Relaxed structures from a DFT study of the N vacancy at the threading edge (a-type) dislocation in GaN (P63mc)

They can include metastable forms and reference structures, such as a clean host or a free molecule. Learned potentials proposed many of the starting structures, and made any amorphous part.

The defect in the perfect supercell (Ga336N335, charge +3), relaxed in r2SCAN:
671
Lattice="17.5099 -19.2996 0 20.6935 19.2996 0 0 0 10.3674" pbc="T T T"
Ga 22.37 -14.693 0.011
Ga 11.118 -11.935 0.003
Ga 14.274 -11.883 0.011
Ga 17.511 -11.911 0.03
Ga 20.747 -11.882 0.011
Ga 23.904 -11.934 0.003
Ga 12.718 -9.168 0.001
Ga 15.918 -9.165 0.005
Ga 19.105 -9.165 0.005
Ga 22.304 -9.167 0
Ga 1.623 -1 0.012
Ga 36.581 -1 0.011
Ga 4.797 -0.934 0.005
Ga 33.407 -0.936 0.005
Ga 3.216 1.818 0.03
Ga 6.391 1.826 0.005
Ga 31.813 1.825 0.005
Ga 34.988 1.818 0.03
Ga 7.991 4.598 0
Ga 30.214 4.596 0
Ga 33.345 4.606 0.011
Ga 17.498 15.593 0
Ga 20.693 15.591 0.003
Ga 23.889 15.594 0
Ga 17.51 -17.857 0.144
Ga 15.578 -14.509 0.144
Ga 19.443 -14.509 0.144
N 9.55 -9.192 1.949
N 25.471 -9.191 1.948
N 7.959 -6.435 1.947
N 11.142 -6.433 1.948
N 14.326 -6.432 1.949
N 17.511 -6.432 1.95
N 20.696 -6.432 1.948
N 23.88 -6.433 1.946
N 27.062 -6.435 1.945
N 30.245 -6.436 1.945
N 6.368 -3.68 1.95
N 9.552 -3.677 1.948
N 12.735 -3.676 1.946
N 15.919 -3.676 1.946
N 19.103 -3.676 1.945
N 22.287 -3.676 1.945
N 25.47 -3.677 1.945
N 28.653 -3.678 1.946
N 31.836 -3.68 1.948
N 11.144 -0.92 1.946
N 14.328 -0.919 1.944
N 17.511 -0.919 1.943
N 20.694 -0.919 1.943
N 23.878 -0.92 1.944
N 27.06 -0.92 1.946
N 30.243 -0.922 1.95
N 9.554 1.837 1.948
N 12.737 1.838 1.945
N 15.92 1.838 1.943
N 19.103 1.838 1.942
N 22.285 1.837 1.942
N 25.468 1.837 1.944
N 28.651 1.837 1.948
N 11.146 4.595 1.946
N 14.329 4.594 1.943
N 17.511 4.594 1.942
N 20.694 4.594 1.942
N 23.876 4.594 1.943
N 27.059 4.594 1.946
N 9.553 7.352 1.947
N 12.736 7.351 1.944
N 15.919 7.351 1.943
N 19.102 7.35 1.942
N 22.285 7.35 1.943
N 25.468 7.351 1.945
N 28.651 7.351 1.948
N 11.144 10.108 1.945
N 14.327 10.107 1.944
N 17.511 10.107 1.944
N 20.694 10.106 1.944
N 23.877 10.107 1.945
N 27.06 10.107 1.946
N 15.918 12.862 1.946
N 19.102 12.863 1.947
N 22.286 12.863 1.948
N 25.469 12.862 1.947
N 17.511 -17.473 1.985
N 15.91 -14.701 1.985
N 19.111 -14.701 1.985
N 22.289 -14.705 1.957
N 11.142 -11.948 1.954
N 14.325 -11.947 1.957
N 17.511 -11.941 1.97
N 20.696 -11.947 1.957
N 23.879 -11.948 1.953
N 12.732 -9.189 1.952
N 15.917 -9.188 1.956
N 19.104 -9.188 1.956
N 22.289 -9.189 1.951
N 1.593 -0.924 1.957
N 4.778 -0.924 1.956
N 7.961 -0.921 1.95
N 33.427 -0.924 1.956
N 36.611 -0.924 1.957
N 3.191 1.833 1.97
N 6.372 1.837 1.956
N 31.833 1.836 1.956
N 35.014 1.832 1.97
N 7.963 4.595 1.951
N 30.241 4.595 1.951
N 33.426 4.594 1.957
N 17.51 15.618 1.951
N 20.694 15.62 1.953
N 23.878 15.618 1.952
Ga 14.275 -15.651 2.627
Ga 17.511 -15.625 2.595
Ga 20.746 -15.65 2.627
Ga 12.716 -12.857 2.603
Ga 22.305 -12.856 2.602
Ga 15.915 -12.81 2.627
Ga 19.107 -12.81 2.627
Ga 11.134 -10.102 2.592
Ga 14.318 -10.084 2.599
Ga 17.511 -10.073 2.603
Ga 20.704 -10.083 2.599
Ga 23.888 -10.1 2.591
Ga 27.068 -10.108 2.586
Ga 9.55 -7.351 2.587
Ga 28.653 -7.355 2.584
Ga 12.732 -7.34 2.59
Ga 15.917 -7.333 2.592
Ga 19.106 -7.333 2.591
Ga 22.291 -7.339 2.588
Ga 25.473 -7.348 2.586
Ga 4.784 -4.608 2.59
Ga 7.965 -4.6 2.587
Ga 11.146 -4.592 2.586
Ga 14.328 -4.586 2.586
Ga 17.512 -4.584 2.586
Ga 20.696 -4.585 2.585
Ga 23.878 -4.59 2.584
Ga 27.058 -4.596 2.584
Ga 30.238 -4.603 2.586
Ga 3.202 -1.861 2.599
Ga 6.383 -1.85 2.592
Ga 31.821 -1.852 2.591
Ga 35.002 -1.862 2.599
Ga 9.561 -1.842 2.587
Ga 12.741 -1.836 2.585
Ga 15.922 -1.833 2.583
Ga 19.103 -1.832 2.583
Ga 22.285 -1.835 2.583
Ga 25.465 -1.838 2.584
Ga 28.643 -1.844 2.586
Ga 1.64 0.885 2.627
Ga 4.808 0.9 2.603
Ga 7.979 0.912 2.591
Ga 11.154 0.917 2.586
Ga 14.333 0.92 2.583
Ga 17.513 0.921 2.582
Ga 20.693 0.92 2.582
Ga 23.873 0.919 2.583
Ga 27.05 0.915 2.585
Ga 30.225 0.91 2.591
Ga 33.396 0.898 2.603
Ga 36.564 0.885 2.627
Ga 6.397 3.67 2.599
Ga 9.568 3.674 2.588
Ga 12.744 3.675 2.584
Ga 15.923 3.675 2.582
Ga 19.102 3.675 2.581
Ga 22.282 3.675 2.582
Ga 25.461 3.674 2.584
Ga 28.637 3.672 2.588
Ga 31.808 3.669 2.599
Ga 7.975 6.436 2.591
Ga 11.152 6.433 2.585
Ga 14.331 6.431 2.582
Ga 17.512 6.43 2.581
Ga 20.692 6.429 2.582
Ga 23.873 6.43 2.583
Ga 27.052 6.431 2.586
Ga 30.23 6.434 2.592
Ga 12.738 9.187 2.584
Ga 15.919 9.185 2.583
Ga 19.101 9.183 2.583
Ga 22.284 9.184 2.583
Ga 25.466 9.186 2.585
Ga 28.647 9.19 2.587
Ga 14.324 11.94 2.584
Ga 17.508 11.937 2.585
Ga 20.693 11.936 2.586
Ga 23.878 11.938 2.586
Ga 27.062 11.942 2.586
Ga 15.909 14.69 2.588
Ga 19.098 14.687 2.591
Ga 22.288 14.688 2.592
Ga 20.694 17.437 2.603
N 11.143 -10.11 4.544
N 14.326 -10.105 4.55
N 20.695 -10.105 4.549
N 23.878 -10.109 4.543
N 27.061 -10.111 4.539
N 9.552 -7.353 4.54
N 12.735 -7.35 4.541
N 25.469 -7.353 4.538
N 28.652 -7.354 4.537
N 15.919 -7.35 4.543
N 19.103 -7.349 4.543
N 22.286 -7.35 4.54
N 4.779 -4.599 4.541
N 7.962 -4.597 4.54
N 11.145 -4.595 4.539
N 14.328 -4.594 4.539
N 17.511 -4.593 4.538
N 20.694 -4.594 4.538
N 23.877 -4.595 4.537
N 27.06 -4.597 4.537
N 30.243 -4.598 4.538
N 3.188 -1.843 4.55
N 6.371 -1.841 4.544
N 9.554 -1.84 4.54
N 12.737 -1.838 4.537
N 15.92 -1.838 4.536
N 19.103 -1.837 4.535
N 22.285 -1.838 4.535
N 25.468 -1.839 4.536
N 28.65 -1.841 4.539
N 31.833 -1.842 4.543
N 35.016 -1.844 4.549
N 7.963 0.916 4.543
N 11.146 0.917 4.538
N 14.329 0.918 4.535
N 17.511 0.919 4.534
N 20.694 0.919 4.534
N 23.876 0.918 4.535
N 27.059 0.917 4.538
N 30.241 0.916 4.543
N 6.373 3.673 4.549
N 9.555 3.674 4.54
N 12.737 3.675 4.536
N 15.92 3.675 4.534
N 19.102 3.675 4.534
N 22.285 3.675 4.534
N 25.467 3.674 4.536
N 28.649 3.673 4.54
N 31.832 3.673 4.549
N 7.961 6.432 4.543
N 11.144 6.432 4.538
N 14.327 6.432 4.535
N 17.511 6.432 4.534
N 20.694 6.432 4.534
N 23.877 6.431 4.535
N 27.06 6.431 4.538
N 30.244 6.431 4.543
N 12.735 9.188 4.536
N 15.918 9.188 4.535
N 19.102 9.188 4.535
N 22.286 9.188 4.536
N 25.47 9.188 4.537
N 28.653 9.188 4.54
N 14.325 11.944 4.537
N 17.51 11.945 4.538
N 20.694 11.945 4.538
N 23.878 11.945 4.539
N 27.063 11.945 4.539
N 15.916 14.7 4.54
N 19.101 14.701 4.543
N 22.287 14.701 4.543
N 14.312 -15.631 4.563
N 17.511 -15.625 4.57
N 20.709 -15.63 4.563
N 12.734 -12.867 4.552
N 15.916 -12.852 4.563
N 19.105 -12.852 4.563
N 22.287 -12.867 4.552
N 17.511 -10.105 4.553
N 1.605 0.907 4.563
N 4.781 0.915 4.553
N 33.424 0.915 4.553
N 36.6 0.907 4.563
N 20.694 17.458 4.552
Ga 17.51 -17.515 5.14
Ga 15.874 -14.681 5.14
Ga 19.147 -14.68 5.14
Ga 22.32 -14.696 5.194
Ga 11.125 -11.939 5.185
Ga 14.302 -11.925 5.194
Ga 17.511 -11.92 5.2
Ga 20.72 -11.924 5.194
Ga 23.897 -11.938 5.184
Ga 9.543 -9.187 5.18
Ga 12.723 -9.177 5.183
Ga 15.914 -9.171 5.187
Ga 19.108 -9.171 5.187
Ga 22.299 -9.175 5.182
Ga 25.479 -9.185 5.179
Ga 7.959 -6.436 5.178
Ga 11.14 -6.428 5.179
Ga 14.324 -6.423 5.18
Ga 17.512 -6.42 5.181
Ga 20.699 -6.422 5.179
Ga 23.883 -6.426 5.177
Ga 27.064 -6.433 5.176
Ga 30.244 -6.439 5.176
Ga 6.374 -3.686 5.181
Ga 9.555 -3.678 5.178
Ga 12.737 -3.672 5.177
Ga 15.92 -3.669 5.177
Ga 19.104 -3.669 5.176
Ga 22.287 -3.671 5.176
Ga 25.469 -3.675 5.176
Ga 28.649 -3.681 5.177
Ga 31.829 -3.687 5.179
Ga 1.6 -0.955 5.194
Ga 36.603 -0.956 5.194
Ga 4.79 -0.934 5.187
Ga 7.971 -0.925 5.181
Ga 11.15 -0.92 5.177
Ga 14.331 -0.916 5.175
Ga 17.512 -0.915 5.174
Ga 20.694 -0.916 5.174
Ga 23.875 -0.918 5.175
Ga 27.054 -0.921 5.176
Ga 30.233 -0.927 5.181
Ga 33.414 -0.936 5.187
Ga 3.209 1.822 5.2
Ga 6.388 1.832 5.187
Ga 9.565 1.836 5.18
Ga 12.743 1.838 5.176
Ga 15.922 1.839 5.174
Ga 19.103 1.839 5.173
Ga 22.283 1.838 5.173
Ga 25.462 1.837 5.175
Ga 28.64 1.835 5.179
Ga 31.816 1.831 5.187
Ga 34.995 1.822 5.2
Ga 7.981 4.598 5.182
Ga 11.155 4.596 5.177
Ga 14.333 4.594 5.174
Ga 17.512 4.593 5.173
Ga 20.692 4.593 5.173
Ga 23.872 4.593 5.174
Ga 27.049 4.594 5.177
Ga 30.224 4.596 5.182
Ga 33.394 4.603 5.194
Ga 15.921 7.348 5.174
Ga 19.102 7.347 5.173
Ga 22.283 7.347 5.174
Ga 25.463 7.349 5.176
Ga 9.564 7.355 5.178
Ga 12.742 7.351 5.175
Ga 28.641 7.353 5.179
Ga 11.149 10.109 5.176
Ga 14.328 10.104 5.175
Ga 17.51 10.101 5.175
Ga 20.693 10.1 5.175
Ga 23.875 10.102 5.176
Ga 27.056 10.106 5.177
Ga 15.916 12.854 5.177
Ga 19.1 12.851 5.178
Ga 22.286 12.852 5.179
Ga 25.47 12.856 5.178
Ga 17.503 15.602 5.182
Ga 20.693 15.599 5.184
Ga 23.883 15.603 5.182
N 17.51 -17.484 7.145
N 15.901 -14.696 7.146
N 19.12 -14.695 7.145
N 22.289 -14.704 7.148
N 11.141 -11.948 7.138
N 14.324 -11.947 7.148
N 20.698 -11.946 7.148
N 23.88 -11.947 7.138
N 9.55 -9.191 7.133
N 12.732 -9.189 7.135
N 15.919 -9.189 7.14
N 19.102 -9.189 7.14
N 22.289 -9.188 7.135
N 25.472 -9.191 7.132
N 7.959 -6.435 7.131
N 11.142 -6.433 7.132
N 14.326 -6.433 7.133
N 17.511 -6.432 7.133
N 20.695 -6.432 7.132
N 23.88 -6.433 7.13
N 27.062 -6.434 7.129
N 30.245 -6.436 7.129
N 6.368 -3.679 7.133
N 9.552 -3.677 7.131
N 12.735 -3.676 7.13
N 15.919 -3.676 7.13
N 19.103 -3.676 7.129
N 22.287 -3.676 7.128
N 25.47 -3.677 7.128
N 28.653 -3.678 7.13
N 31.836 -3.679 7.132
N 1.593 -0.925 7.148
N 4.778 -0.921 7.14
N 7.961 -0.921 7.134
N 11.144 -0.92 7.13
N 14.328 -0.919 7.128
N 17.511 -0.919 7.127
N 20.694 -0.919 7.127
N 23.877 -0.92 7.127
N 27.06 -0.92 7.129
N 30.243 -0.922 7.133
N 33.427 -0.922 7.139
N 36.612 -0.925 7.148
N 6.37 1.836 7.14
N 9.553 1.837 7.132
N 12.737 1.837 7.128
N 15.92 1.838 7.126
N 19.103 1.838 7.126
N 22.285 1.837 7.126
N 25.468 1.837 7.128
N 28.651 1.837 7.132
N 31.835 1.835 7.139
N 7.964 4.595 7.135
N 11.146 4.595 7.129
N 14.329 4.594 7.127
N 17.511 4.594 7.126
N 20.694 4.594 7.126
N 23.876 4.594 7.127
N 27.059 4.594 7.13
N 30.241 4.595 7.135
N 33.425 4.595 7.148
N 9.554 7.352 7.131
N 12.736 7.351 7.128
N 15.919 7.35 7.126
N 19.102 7.35 7.126
N 22.285 7.35 7.127
N 25.468 7.351 7.128
N 28.651 7.351 7.132
N 11.145 10.108 7.129
N 14.327 10.107 7.128
N 17.511 10.106 7.128
N 20.694 10.106 7.128
N 23.877 10.106 7.129
N 27.06 10.107 7.13
N 15.918 12.862 7.13
N 19.102 12.862 7.131
N 22.286 12.862 7.132
N 25.47 12.862 7.131
N 17.51 15.617 7.135
N 20.694 15.619 7.138
N 23.878 15.617 7.135
N 17.511 -11.948 7.154
N 3.185 1.836 7.155
N 35.02 1.836 7.154
Ga 17.511 -15.625 7.338
Ga 14.295 -15.635 7.769
Ga 20.726 -15.634 7.769
Ga 12.717 -12.858 7.777
Ga 22.305 -12.857 7.777
Ga 15.911 -12.836 7.769
Ga 19.11 -12.835 7.768
Ga 11.134 -10.102 7.773
Ga 14.319 -10.086 7.771
Ga 17.511 -10.082 7.781
Ga 20.703 -10.085 7.771
Ga 23.888 -10.1 7.772
Ga 27.068 -10.108 7.769
Ga 9.55 -7.35 7.77
Ga 28.653 -7.354 7.768
Ga 12.732 -7.341 7.771
Ga 15.918 -7.335 7.773
Ga 19.105 -7.334 7.773
Ga 22.291 -7.339 7.77
Ga 25.473 -7.348 7.769
Ga 4.784 -4.608 7.771
Ga 7.965 -4.6 7.771
Ga 11.146 -4.592 7.769
Ga 14.329 -4.587 7.769
Ga 17.512 -4.584 7.769
Ga 20.696 -4.586 7.769
Ga 23.878 -4.59 7.768
Ga 27.058 -4.596 7.768
Ga 30.238 -4.603 7.769
Ga 3.201 -1.859 7.771
Ga 31.822 -1.851 7.773
Ga 35.003 -1.86 7.771
Ga 6.382 -1.849 7.774
Ga 9.561 -1.841 7.77
Ga 12.741 -1.836 7.768
Ga 15.922 -1.833 7.767
Ga 19.103 -1.832 7.766
Ga 22.285 -1.834 7.766
Ga 25.465 -1.838 7.767
Ga 28.643 -1.844 7.769
Ga 1.616 0.894 7.768
Ga 4.801 0.904 7.781
Ga 7.977 0.912 7.773
Ga 11.154 0.917 7.769
Ga 14.333 0.92 7.766
Ga 17.513 0.921 7.765
Ga 20.693 0.92 7.765
Ga 23.873 0.919 7.766
Ga 27.051 0.915 7.768
Ga 30.227 0.91 7.773
Ga 33.403 0.903 7.781
Ga 36.588 0.894 7.768
Ga 6.394 3.671 7.771
Ga 9.568 3.674 7.77
Ga 12.744 3.675 7.767
Ga 15.923 3.675 7.765
Ga 19.102 3.675 7.765
Ga 22.282 3.674 7.765
Ga 25.461 3.674 7.767
Ga 28.637 3.672 7.77
Ga 31.811 3.669 7.771
Ga 7.974 6.436 7.772
Ga 11.152 6.433 7.768
Ga 14.331 6.431 7.766
Ga 17.512 6.43 7.765
Ga 20.692 6.429 7.765
Ga 23.873 6.43 7.766
Ga 27.052 6.431 7.769
Ga 30.231 6.434 7.773
Ga 12.738 9.187 7.767
Ga 15.919 9.185 7.766
Ga 19.101 9.183 7.766
Ga 22.284 9.184 7.767
Ga 25.466 9.186 7.768
Ga 28.647 9.19 7.77
Ga 14.324 11.94 7.768
Ga 17.508 11.937 7.768
Ga 20.693 11.936 7.769
Ga 23.878 11.938 7.769
Ga 27.062 11.942 7.769
Ga 15.91 14.69 7.77
Ga 19.098 14.688 7.772
Ga 22.289 14.688 7.773
Ga 20.694 17.438 7.777
N 14.319 -15.638 9.732
N 20.702 -15.638 9.732
N 12.736 -12.868 9.736
N 15.926 -12.854 9.732
N 19.095 -12.854 9.732
N 22.285 -12.868 9.736
N 11.144 -10.109 9.727
N 14.327 -10.091 9.726
N 17.511 -10.109 9.736
N 20.694 -10.091 9.726
N 23.877 -10.109 9.726
N 27.061 -10.111 9.722
N 9.553 -7.353 9.723
N 25.469 -7.353 9.722
N 28.652 -7.354 9.721
N 12.735 -7.347 9.724
N 15.92 -7.348 9.726
N 19.101 -7.348 9.726
N 22.286 -7.346 9.723
N 4.782 -4.601 9.724
N 7.963 -4.597 9.723
N 11.145 -4.594 9.722
N 14.328 -4.593 9.722
N 17.511 -4.592 9.722
N 20.694 -4.593 9.721
N 23.877 -4.594 9.72
N 27.059 -4.597 9.721
N 30.242 -4.598 9.722
N 3.201 -1.85 9.726
N 6.373 -1.841 9.727
N 9.555 -1.84 9.723
N 12.738 -1.838 9.721
N 15.92 -1.837 9.72
N 19.103 -1.837 9.719
N 22.285 -1.838 9.719
N 25.467 -1.839 9.72
N 28.649 -1.841 9.722
N 31.831 -1.842 9.726
N 35.003 -1.85 9.726
N 1.608 0.917 9.732
N 4.777 0.917 9.736
N 7.964 0.915 9.726
N 11.146 0.917 9.722
N 14.329 0.918 9.719
N 17.511 0.919 9.718
N 20.694 0.919 9.718
N 23.876 0.918 9.719
N 27.058 0.916 9.721
N 30.24 0.914 9.726
N 33.428 0.917 9.735
N 36.597 0.916 9.732
N 6.385 3.665 9.726
N 9.558 3.672 9.723
N 12.738 3.674 9.72
N 15.92 3.675 9.718
N 19.102 3.675 9.717
N 22.285 3.675 9.718
N 25.466 3.674 9.72
N 28.646 3.672 9.723
N 31.82 3.665 9.726
N 7.961 6.43 9.726
N 11.144 6.431 9.721
N 14.328 6.432 9.719
N 17.511 6.432 9.718
N 20.694 6.432 9.718
N 23.877 6.431 9.719
N 27.06 6.431 9.722
N 30.244 6.43 9.726
N 12.734 9.188 9.72
N 15.918 9.188 9.719
N 19.102 9.188 9.719
N 22.286 9.188 9.72
N 25.47 9.188 9.721
N 28.654 9.188 9.723
N 14.324 11.944 9.72
N 17.509 11.945 9.721
N 20.694 11.945 9.722
N 23.879 11.945 9.722
N 27.064 11.944 9.722
N 15.913 14.698 9.723
N 19.1 14.702 9.726
N 22.288 14.702 9.726
N 20.694 17.46 9.736
Ga 9.542 -9.186 10.364
Ga 25.48 -9.184 10.363
Ga 7.959 -6.436 10.362
Ga 11.139 -6.426 10.363
Ga 14.325 -6.421 10.364
Ga 17.512 -6.417 10.365
Ga 20.698 -6.42 10.363
Ga 23.884 -6.424 10.361
Ga 27.064 -6.433 10.36
Ga 30.243 -6.439 10.36
Ga 6.376 -3.686 10.364
Ga 9.556 -3.678 10.362
Ga 12.737 -3.672 10.361
Ga 15.92 -3.668 10.361
Ga 19.104 -3.667 10.36
Ga 22.287 -3.67 10.359
Ga 25.469 -3.674 10.359
Ga 28.648 -3.681 10.361
Ga 31.828 -3.688 10.363
Ga 7.973 -0.926 10.365
Ga 11.151 -0.92 10.361
Ga 14.331 -0.916 10.359
Ga 17.512 -0.915 10.358
Ga 20.694 -0.915 10.358
Ga 23.875 -0.918 10.358
Ga 27.054 -0.922 10.36
Ga 30.231 -0.928 10.365
Ga 9.566 1.835 10.363
Ga 12.743 1.838 10.359
Ga 15.923 1.839 10.357
Ga 19.103 1.839 10.357
Ga 22.283 1.838 10.357
Ga 25.462 1.836 10.359
Ga 28.639 1.833 10.363
Ga 11.158 4.595 10.361
Ga 14.334 4.594 10.358
Ga 17.512 4.594 10.357
Ga 20.692 4.593 10.357
Ga 23.871 4.593 10.358
Ga 27.047 4.594 10.361
Ga 15.921 7.348 10.357
Ga 19.102 7.347 10.357
Ga 22.283 7.348 10.358
Ga 25.463 7.349 10.36
Ga 9.565 7.355 10.362
Ga 12.742 7.351 10.359
Ga 28.64 7.353 10.363
Ga 11.149 10.109 10.36
Ga 14.328 10.103 10.359
Ga 17.51 10.101 10.359
Ga 20.693 10.1 10.359
Ga 23.875 10.101 10.36
Ga 27.057 10.105 10.361
Ga 19.1 12.85 10.362
Ga 15.914 12.852 10.361
Ga 22.286 12.85 10.363
Ga 25.472 12.854 10.362
